Relaxed structures: GaSb/In0.8125Al0.1875Sb on In0.3125Ga0.6875Sb(001)

Each layer is strained to the substrate's lattice, and an alloy is one quasirandom cell.

A superlattice of the two layers (Al5Ga24In19Sb48), relaxed in r2SCAN:
96
Lattice="8.8247 0 0 0 8.8247 0 0 0 37.9958" pbc="T T T"
Ga 4.427 4.432 0.711
Ga 8.809 4.431 0.701
Ga 4.427 8.807 0.703
Ga 8.81 8.808 0.67
Sb 2.203 4.433 2.188
Sb 6.621 4.417 2.222
Sb 2.199 8.804 2.175
Sb 6.627 8.821 2.208
Ga 2.203 2.204 3.671
Ga 6.622 2.204 3.705
Ga 2.203 6.621 3.706
Ga 6.622 6.621 3.714
Sb 0.008 2.205 5.196
Sb 4.405 2.204 5.19
Sb 0.002 6.62 5.21
Sb 4.411 6.621 5.204
Ga 0.003 0.003 6.702
Ga 4.41 0.003 6.7
Ga 0.003 4.41 6.701
Ga 4.41 4.41 6.699
Sb 2.207 0.001 8.201
Sb 6.619 0.002 8.198
Sb 2.205 4.412 8.203
Sb 6.62 4.41 8.2
Ga 2.205 2.204 9.7
Ga 6.62 2.204 9.7
Ga 2.205 6.621 9.7
Ga 6.62 6.621 9.7
Sb 0.001 2.199 11.202
Sb 4.411 2.205 11.192
Sb 0.003 6.625 11.206
Sb 4.41 6.62 11.197
Ga 0.002 0.002 12.723
Ga 4.41 0.003 12.694
Ga 0.003 4.409 12.691
Ga 4.41 4.409 12.689
Sb 2.224 0.007 14.219
Sb 6.601 0.002 14.204
Sb 2.206 4.404 14.191
Sb 6.619 4.41 14.176
Ga 2.222 2.217 15.727
Ga 6.602 2.218 15.69
Ga 2.222 6.606 15.692
Ga 6.603 6.607 15.682
Sb 8.82 6.625 17.142
Sb 8.804 2.199 17.175
Sb 4.433 2.286 17.239
Sb 4.418 6.539 17.205
Al 4.436 4.429 18.835
In 4.436 8.81 18.847
In 8.8 4.427 18.856
In 8.796 8.809 18.886
Sb 2.298 4.416 20.405
Sb 2.222 0 20.525
Sb 6.526 4.5 20.496
Sb 6.595 8.735 20.616
In 2.246 2.247 22.164
In 6.583 2.24 22.165
In 2.239 6.581 22.17
Al 6.581 6.58 22.172
Sb 8.739 6.601 23.731
Sb 0.004 2.216 23.811
Sb 4.496 6.527 23.837
Sb 4.413 2.295 23.919
Al 4.424 4.432 25.484
In 8.814 4.431 25.488
In 4.423 8.803 25.479
In 8.812 8.8 25.479
Sb 2.296 4.424 27.078
Sb 6.529 4.414 27.094
Sb 2.215 8.816 27.179
Sb 6.608 8.823 27.197
In 2.244 2.242 28.848
In 6.583 2.242 28.847
In 2.244 6.584 28.848
In 6.582 6.583 28.847
Sb 8.815 2.222 30.51
Sb 8.823 6.601 30.492
Sb 4.426 2.297 30.624
Sb 4.415 6.529 30.607
Al 4.432 4.425 32.226
In 8.804 4.423 32.223
In 4.432 8.815 32.216
In 8.8 8.812 32.192
Sb 2.291 4.415 33.794
Sb 2.196 0.002 33.87
Sb 6.533 4.499 33.877
Sb 6.623 8.737 33.953
In 2.221 2.231 35.533
In 6.605 2.226 35.524
In 2.218 6.598 35.536
Al 6.605 6.597 35.535
Sb 8.742 6.599 37.146
Sb 8.822 2.225 37.223
Sb 4.494 6.618 37.174
Sb 4.417 2.208 37.254
